Relaxed structures: GaSb/In0.25Ga0.75As0.25Sb0.75 on GaSb(001)

Each layer is strained to the substrate's lattice, and an alloy is one quasirandom cell.

A superlattice of the two layers (As8Ga41In7Sb40), relaxed in r2SCAN:
96
Lattice="8.6394 0 0 0 8.6394 0 0 0 36.6148" pbc="T T T"
Ga 4.316 8.624 0.637
Ga 4.367 4.328 0.678
Ga 0.017 8.616 0.789
Ga 8.6 4.33 0.853
Sb 2.202 4.312 2.246
Sb 6.45 8.614 2.245
Sb 2.202 0 2.258
Sb 6.44 4.338 2.329
Ga 6.453 2.137 3.79
Ga 2.189 2.162 3.79
Ga 2.19 6.471 3.783
Ga 6.452 6.498 3.833
Sb 0.001 2.156 5.301
Sb 0.012 6.482 5.311
Sb 4.32 2.155 5.352
Sb 4.309 6.483 5.365
Ga 0.005 0.002 6.847
Ga 0.001 4.318 6.849
Ga 4.315 0.002 6.881
Ga 4.319 4.317 6.88
Sb 2.153 0.002 8.394
Sb 6.486 0 8.389
Sb 2.153 4.319 8.405
Sb 6.486 4.321 8.4
Ga 2.157 2.151 9.929
Ga 6.482 2.156 9.927
Ga 2.157 6.491 9.932
Ga 6.481 6.486 9.931
Sb 0.001 2.149 11.457
Sb 4.318 2.149 11.461
Sb 4.319 6.495 11.468
Sb 8.638 6.496 11.464
Ga 4.328 0.007 13.031
Ga 8.629 0.007 13.017
Ga 0.014 4.319 12.959
Ga 4.305 4.319 12.975
Sb 2.149 0.008 14.549
Sb 2.148 4.324 14.516
Sb 6.49 4.312 14.456
Sb 6.488 0.017 14.588
Ga 6.495 6.419 16.026
Ga 2.14 2.177 16.072
Ga 6.495 2.234 16.08
Ga 2.142 6.476 16.065
Sb 4.337 6.402 17.534
Sb 0.004 2.256 17.642
Sb 4.311 2.264 17.573
Sb 8.618 6.408 17.599
Ga 4.24 4.353 19.178
In 4.431 8.636 19.175
Ga 0.082 4.354 19.258
In 8.504 8.634 19.281
As 2.204 4.418 20.637
Sb 6.438 4.313 20.698
Sb 2.193 8.544 20.783
As 6.416 0.011 20.891
Ga 6.377 2.112 22.247
In 2.266 2.281 22.218
Ga 2.269 6.359 22.222
Ga 6.371 6.527 22.199
Sb 8.619 6.451 23.633
Sb 8.559 2.159 23.742
As 4.343 6.448 23.651
As 4.412 2.162 23.756
Ga 4.376 4.333 25.055
Ga 4.349 8.598 25.061
Ga 8.593 4.341 25.195
Ga 8.622 8.591 25.193
Sb 2.19 4.385 26.578
Sb 2.192 8.55 26.615
Sb 6.453 4.327 26.692
Sb 6.459 8.626 26.733
In 2.163 2.157 28.248
Ga 6.469 6.437 28.24
Ga 2.179 6.456 28.21
Ga 6.463 2.202 28.256
Sb -0.001 6.411 29.755
Sb 4.325 6.406 29.751
Sb 4.399 2.25 29.876
Sb 8.549 2.243 29.887
Ga 4.261 4.375 31.417
In 4.442 8.606 31.44
Ga 0.062 4.375 31.456
In 8.494 8.601 31.498
As 2.195 4.422 32.83
Sb 6.447 4.349 32.944
Sb 2.179 8.545 33.013
As 6.431 8.621 33.149
In 2.259 2.298 34.426
Ga 2.262 6.347 34.436
Ga 6.385 2.118 34.456
Ga 6.376 6.524 34.49
Sb 0.011 6.442 35.899
As 4.31 6.445 35.893
As 4.412 2.18 35.955
Sb 8.559 2.182 35.961
